Relaxed structures: Rh(001) on HfO2(001) (baddeleyite structure)

The metal film is strained to fit the substrate, and the learned potential PET-MAD placed it. DFT then relaxed the substrate's upper half and the film's two nearest planes, with the rest of the film rigid.

The strained film alone (60 Rh atoms), relaxed in r2SCAN+rVV10:
60
Lattice="0 10.3677 0 -10.1846 -5.1839 0 0 0 28.4849" pbc="T T F"
Rh -9.776 -2.848 16.934
Rh -7.315 -2.397 16.882
Rh -2.051 1.646 16.935
Rh -4.554 0.983 16.953
Rh -5.084 -1.605 17.206
Rh -2.576 -0.954 17.238
Rh -8.825 -0.286 17.226
Rh -3.923 3.554 17.233
Rh -1.295 4.256 17.229
Rh -10.124 4.9 17.238
Rh -7.372 5.463 17.234
Rh -9.408 2.301 17.257
Rh -6.621 2.904 17.263
Rh -4.61 6.118 17.26
Rh -1.925 6.807 17.256
Rh -9.025 -4.049 19.118
Rh -6.998 -0.945 19.079
Rh -7.74 1.419 19.055
Rh -8.384 3.873 19.054
Rh -5.68 4.559 19.062
Rh -2.966 5.262 19.087
Rh -0.251 5.95 19.085
Rh -6.308 7.009 19.09
Rh -3.593 7.702 19.082
Rh -0.898 8.389 19.071
Rh -9.791 -1.664 19.171
Rh -4.266 -0.237 19.166
Rh -1.564 0.444 19.16
Rh -5.015 2.14 19.151
Rh -2.298 2.836 19.18
Rh -8.044 -2.511 21.008
Rh -5.328 -1.819 21.008
Rh -2.612 -1.128 21.008
Rh -8.723 -0.091 21.008
Rh -6.007 0.6 21.008
Rh -3.291 1.291 21.008
Rh -0.575 1.982 21.008
Rh -9.402 2.328 21.008
Rh -6.686 3.019 21.008
Rh -3.97 3.71 21.008
Rh -1.254 4.401 21.008
Rh -10.081 4.747 21.008
Rh -7.365 5.438 21.008
Rh -4.649 6.129 21.008
Rh -1.933 6.82 21.008
Rh -9.062 -4.066 22.902
Rh -9.741 -1.647 22.902
Rh -7.025 -0.955 22.902
Rh -4.309 -0.264 22.902
Rh -1.593 0.427 22.902
Rh -7.704 1.464 22.902
Rh -4.988 2.155 22.902
Rh -2.272 2.846 22.902
Rh -8.383 3.883 22.902
Rh -5.667 4.574 22.902
Rh -2.951 5.265 22.902
Rh -0.236 5.956 22.902
Rh -6.346 6.993 22.902
Rh -3.63 7.684 22.902
Rh -0.914 8.375 22.902

The substrate's slab alone (32 Hf and 64 O atoms), relaxed in r2SCAN+rVV10:
96
Lattice="0 10.3677 0 -10.1846 -5.1839 0 0 0 28.4849" pbc="T T F"
O -8.697 -3.67 5.5
O -8.697 1.514 5.5
O -3.605 1.514 5.5
O -3.605 6.698 5.5
O -6.39 -1.017 5.854
O -6.39 4.166 5.854
O -1.298 4.166 5.854
O -1.298 9.35 5.854
Hf -9.917 -4.945 6.414
Hf -9.917 0.239 6.414
Hf -4.824 0.239 6.414
Hf -4.824 5.423 6.414
Hf -7.562 -2.421 6.657
Hf -7.562 2.763 6.657
Hf -2.47 2.763 6.657
Hf -2.47 7.946 6.657
O -6.056 1.546 7.155
O -0.964 1.546 7.155
O -6.056 6.729 7.155
O -0.964 6.73 7.155
O -9.146 -1.313 7.583
O -4.054 -1.313 7.583
O -9.146 3.871 7.583
O -4.054 3.871 7.583
O -8.776 -3.982 8.057
O -8.776 1.202 8.057
O -3.684 1.202 8.057
O -3.684 6.386 8.057
O -6.828 -1.676 8.587
O -6.828 3.508 8.587
O -1.736 3.508 8.587
O -1.736 8.692 8.587
Hf -5.155 2.372 8.974
Hf -0.063 2.372 8.974
Hf -5.155 7.555 8.974
Hf -0.063 7.555 8.974
Hf -8.012 -0.237 9.362
Hf -2.92 -0.237 9.362
Hf -8.012 4.947 9.362
Hf -2.92 4.947 9.362
O -6.357 0.927 9.732
O -1.264 0.927 9.732
O -6.357 6.111 9.732
O -1.264 6.111 9.732
O -9.597 -1.34 10.377
O -4.505 -1.34 10.377
O -9.597 3.844 10.377
O -4.505 3.844 10.377
O -9.129 -3.864 10.68
O -9.129 1.32 10.68
O -4.036 1.32 10.68
O -4.036 6.504 10.68
O -7.24 -0.941 11.218
O -2.148 -0.941 11.218
O -7.24 4.243 11.218
O -2.148 4.243 11.218
Hf -5.603 0.235 11.625
Hf -0.511 0.235 11.625
Hf -5.603 5.419 11.625
Hf -0.511 5.419 11.625
Hf -8.45 -2.364 12.008
Hf -8.45 2.82 12.008
Hf -3.358 2.82 12.008
Hf -3.358 8.004 12.008
O -6.787 1.668 12.402
O -1.695 1.668 12.402
O -6.787 6.852 12.402
O -1.695 6.852 12.402
O -9.918 -1.197 12.916
O -4.825 -1.197 12.916
O -9.918 3.987 12.916
O -4.825 3.987 12.916
O -9.562 -3.864 13.426
O -9.562 1.32 13.426
O -4.47 1.32 13.426
O -4.47 6.504 13.426
O -7.542 -1.528 13.817
O -7.542 3.656 13.817
O -2.45 3.656 13.817
O -2.449 8.84 13.817
Hf -6.05 -2.76 14.332
Hf -6.05 2.424 14.332
Hf -0.957 2.424 14.332
Hf -0.957 7.608 14.332
Hf -8.781 -0.231 14.572
Hf -3.688 -0.231 14.572
Hf -8.781 4.953 14.572
Hf -3.688 4.953 14.572
O -7.223 1.029 15.141
O -2.131 1.029 15.141
O -7.223 6.213 15.141
O -2.131 6.213 15.141
O -10.003 -1.506 15.48
O -4.911 -1.506 15.48
O -10.003 3.678 15.48
O -4.911 3.678 15.48

The strained film alone (60 Rh atoms), relaxed in r2SCAN+rVV10:
60
Lattice="0 10.3677 0 -10.1846 -5.1839 0 0 0 28.4849" pbc="T T F"
Rh -9.874 -3.133 17.715
Rh -7.158 -2.442 17.715
Rh -4.442 -1.751 17.715
Rh -7.837 -0.023 17.715
Rh -5.121 0.668 17.715
Rh -2.405 1.359 17.715
Rh -8.516 2.396 17.715
Rh -5.8 3.087 17.715
Rh -3.084 3.779 17.715
Rh -0.368 4.47 17.715
Rh -9.195 4.815 17.715
Rh -6.479 5.507 17.715
Rh -3.763 6.198 17.715
Rh -1.047 6.889 17.715
Rh -1.726 9.308 17.715
Rh -8.175 -3.997 19.568
Rh -8.854 -1.578 19.568
Rh -6.138 -0.887 19.568
Rh -3.422 -0.195 19.568
Rh -0.706 0.496 19.568
Rh -9.533 0.841 19.568
Rh -6.817 1.532 19.568
Rh -4.101 2.224 19.568
Rh -1.385 2.915 19.568
Rh -7.496 3.952 19.568
Rh -4.78 4.643 19.568
Rh -2.064 5.334 19.568
Rh -5.459 7.062 19.568
Rh -2.743 7.753 19.568
Rh -0.027 8.444 19.568
Rh -9.873 -3.133 21.483
Rh -7.157 -2.442 21.483
Rh -4.441 -1.751 21.483
Rh -7.836 -0.023 21.483
Rh -5.12 0.669 21.483
Rh -2.404 1.36 21.483
Rh -8.515 2.397 21.483
Rh -5.799 3.088 21.483
Rh -3.083 3.779 21.483
Rh -0.367 4.47 21.483
Rh -9.194 4.816 21.483
Rh -6.478 5.507 21.483
Rh -3.762 6.198 21.483
Rh -1.046 6.889 21.483
Rh -1.725 9.308 21.483
Rh -8.176 -3.997 23.377
Rh -8.854 -1.578 23.377
Rh -6.139 -0.887 23.377
Rh -3.423 -0.195 23.377
Rh -0.707 0.496 23.377
Rh -9.534 0.841 23.377
Rh -6.818 1.533 23.377
Rh -4.102 2.224 23.377
Rh -1.386 2.915 23.377
Rh -7.497 3.952 23.377
Rh -4.781 4.643 23.377
Rh -2.065 5.334 23.377
Rh -5.46 7.062 23.377
Rh -2.744 7.753 23.377
Rh -0.028 8.444 23.377
